Relaxed crystal structures

K2MnCr2S6 (C2/m), relaxed in r2SCAN:
{"group": "C2/m", "cell": {"a": 6.114, "b": 10.579, "c": 7.625, "beta": 105.77}, "sites": [["K", "4g", 0, 0.1681, 0], ["Mn", "2c", 0, 0, 0.5], ["Cr", "4h", 0, 0.3327, 0.5], ["S", "4i", 0.27, 0, 0.3255], ["S", "8j", 0.2239, 0.1632, 0.6745]]}

K2MnCr2S6 (Cm), relaxed in r2SCAN:
{"group": "Cm", "cell": {"a": 6.101, "b": 10.561, "c": 7.646, "beta": 105.25}, "sites": [["K", "4b", 0.168, 0.3324, 0.505], ["Mn", "2a", 0.0019, 0, 0.0039], ["Cr", "4b", 0.0016, 0.333, 0.0015], ["S", "2a", 0.3869, 0, 0.1774], ["S", "4b", 0.8954, 0.1636, 0.1766], ["S", "2a", 0.6163, 0, 0.829], ["S", "4b", 0.1087, 0.1629, 0.8284]]}

YMg2Cr3S8 (R-3m), relaxed in r2SCAN:
{"group": "R-3m", "cell": {"a": 7.322, "c": 18.297}, "sites": [["Y", "3a", 0, 0, 0], ["Mg", "6c", 0, 0, 0.3755], ["Cr", "9d", 0.5, 0, 0.5], ["S", "6c", 0, 0, 0.2374], ["S", "18h", 0.1587, 0.8413, 0.0961]]}

CrSb2S4Br (C2/m), relaxed in r2SCAN:
{"group": "C2/m", "cell": {"a": 12.115, "b": 3.682, "c": 9.824, "beta": 118.79}, "sites": [["Cr", "2a", 0, 0, 0], ["Sb", "4i", 0.2081, 0, 0.7655], ["S", "4i", 0.1628, 0, 0.2713], ["S", "4i", 0.3896, 0, 0.0472], ["Br", "2d", 0, 0.5, 0.5]]}

Mn2AlCr3S8 (R-3m), relaxed in r2SCAN:
{"group": "R-3m", "cell": {"a": 7.162, "c": 17.458}, "sites": [["Mn", "6c", 0, 0, 0.3757], ["Al", "3a", 0, 0, 0], ["Cr", "9d", 0.5, 0, 0.5], ["S", "6c", 0, 0, 0.2383], ["S", "18h", 0.1518, 0.8482, 0.0864]]}

LuMgCrS4 (Imma), relaxed in r2SCAN:
{"group": "Imma", "cell": {"a": 7.42, "b": 7.536, "c": 10.573}, "sites": [["Lu", "4a", 0, 0, 0], ["Mg", "4e", 0, 0.25, 0.6235], ["Cr", "4c", 0.25, 0.25, 0.25], ["S", "8h", 0, 0.0307, 0.2511], ["S", "8i", 0.2455, 0.25, 0.0187]]}
